Relaxed structures: TiPd2Zn

In TiPd2Zn, a fraction x of the Ti atoms was replaced by Ta. Every composition used one cell of 8 atoms with 2 of these sites, and the atoms and the lattice relaxed.

TiPd2Zn (I4/mmm), relaxed in optPBE-vdW (VASP):
{"group": "I4/mmm", "cell": {"a": 3.998, "c": 7.531}, "sites": [["Pd", "4d", 0, 0.5, 0.25], ["Ti", "2a", 0, 0, 0], ["Zn", "2b", 0, 0, 0.5]]}

TaTiPd4Zn2 (Cmmm), spin-polarized, relaxed in PBEsol (our DFT code) (doubtful: it relaxed to a cell whose proportions differ from the given one's by over 8%):
{"group": "Cmmm", "cell": {"a": 5.549, "b": 7.566, "c": 5.544}, "sites": [["Pd", "8m", 0.25, 0.25, 0.2503], ["Ta", "2a", 0, 0, 0], ["Ti", "2c", 0, 0.5, 0.5], ["Zn", "2b", 0, 0.5, 0], ["Zn", "2d", 0, 0, 0.5]]}

TaTiPd4Zn2 (Cmmm), spin-polarized, relaxed in optPBE-vdW (VASP):
{"group": "Cmmm", "cell": {"a": 5.657, "b": 7.68, "c": 5.651}, "sites": [["Pd", "8m", 0.25, 0.25, 0.2502], ["Ta", "2a", 0, 0, 0], ["Ti", "2c", 0, 0.5, 0.5], ["Zn", "2b", 0, 0.5, 0], ["Zn", "2d", 0, 0, 0.5]]}

TaTiPd4Zn2 (Cmmm), spin-polarized, relaxed in HSE06 (our DFT code):
{"group": "Cmmm", "cell": {"a": 5.596, "b": 7.642, "c": 5.594}, "sites": [["Pd", "8m", 0.25, 0.25, 0.2487], ["Ta", "2a", 0, 0, 0], ["Ti", "2c", 0, 0.5, 0.5], ["Zn", "2b", 0, 0.5, 0], ["Zn", "2d", 0, 0, 0.5]]}

TaPd2Zn (Fmmm), relaxed in r2SCAN (our DFT code):
{"group": "Fmmm", "cell": {"a": 5.585, "b": 5.59, "c": 7.706}, "sites": [["Pd", "8f", 0.25, 0.25, 0.25], ["Ta", "4a", 0, 0, 0], ["Zn", "4b", 0, 0, 0.5]]}

TaPd2Zn (Fmmm), relaxed in PBEsol (our DFT code) (doubtful: it relaxed to a cell whose proportions differ from the given one's by over 8%):
{"group": "Fmmm", "cell": {"a": 5.552, "b": 5.555, "c": 7.674}, "sites": [["Pd", "8f", 0.25, 0.25, 0.25], ["Ta", "4a", 0, 0, 0], ["Zn", "4b", 0, 0, 0.5]]}
